Relaxed structures from a DFT study of the aqueous cleavage of the Si-H bond of Si(GeH3)2(SiH3)-H (a cluster model of SiGe) by HF2⁻; 3 further explicit waters

They can include metastable forms and fragments. Learned potentials proposed many of the starting structures.

The reactants' complex (2 F, 2 Ge, 17 H, 3 O and 2 Si atoms, charge -1, singlet), relaxed in B3LYP-D4 in a continuum of water:
26
pbc="F F F"
Si 0.438 1.5 -1.302
Si -1.835 0.925 -1.296
Ge -2.127 -1.219 -2.315
Ge -2.743 0.855 0.918
H -2.584 1.947 -2.081
F 4.084 -0.835 -0.015
F 2.47 -2.45 -0.076
O 0.237 -1.808 1.183
O 3.346 1.262 1.577
O 0.779 0.559 2.456
H 0.699 2.667 -0.419
H 1.264 0.358 -0.841
H 0.863 1.856 -2.684
H -1.524 -1.265 -3.735
H -3.622 -1.592 -2.412
H -1.423 -2.295 -1.462
H -2.479 -0.516 1.572
H -2.112 1.942 1.816
H -4.269 1.084 0.883
H 3.295 -1.626 -0.049
H 1.054 -2.057 0.681
H -0.472 -1.797 0.523
H 3.612 0.515 0.999
H 2.435 1.036 1.871
H 0.515 -0.259 1.966
H 0.099 1.216 2.241

The products' complex (2 F, 2 Ge, 17 H, 3 O and 2 Si atoms, charge -1, singlet), relaxed in B3LYP-D4 in a continuum of water:
26
pbc="F F F"
Si -2.05 1.622 -0.96
Si -0.31 1.327 0.584
Ge -0.844 1.103 2.907
Ge 1.836 0.578 -0.174
H 0.669 3.109 -2.572
F 0.145 3.01 0.684
F -0.851 -0.565 0.476
O -0.662 -2.142 -1.675
O 1.605 -3.369 -0.705
O 0.349 -2.676 1.764
H -2.247 3.039 -1.379
H -1.808 0.826 -2.197
H -3.345 1.148 -0.392
H -0.663 2.412 3.716
H -2.312 0.654 3.107
H 0.032 0.029 3.595
H 1.754 -0.112 -1.557
H 2.862 1.731 -0.314
H 2.461 -0.459 0.79
H 0.754 2.383 -2.784
H -0.77 -1.512 -0.923
H -0.527 -1.578 -2.451
H 0.838 -2.935 -1.153
H 2.327 -2.727 -0.785
H 0.858 -3.01 0.995
H -0.1 -1.884 1.402

An intermediate (2 F, 2 Ge, 17 H, 3 O and 2 Si atoms, charge -1, singlet), relaxed in B3LYP-D4 in a continuum of water:
26
pbc="F F F"
Si -1.78 -0.055 0.474
Si -0.889 -0.682 -1.597
Ge 1.351 -1.52 -1.679
Ge -1.769 -3.065 -1.198
H -1.723 -0.645 -2.83
F -0.331 1.045 -2.012
F 0.309 3.835 0.985
O 1.919 0.455 1.485
O 1.376 2.26 -0.439
O 0.519 2.146 3.151
H -1.156 -0.872 1.552
H -1.612 1.377 0.852
H -3.243 -0.34 0.514
H 1.66 -2.365 -0.42
H 2.463 -0.447 -1.789
H 1.537 -2.472 -2.888
H -1.396 -3.827 0.121
H -1.355 -4.109 -2.294
H -3.334 -3.201 -1.212
H 0.767 3.145 0.319
H 2.844 0.397 1.768
H 1.461 0.98 2.186
H 0.729 1.827 -1.056
H 1.658 1.543 0.194
H -0.352 1.776 3.36
H 0.347 2.815 2.453
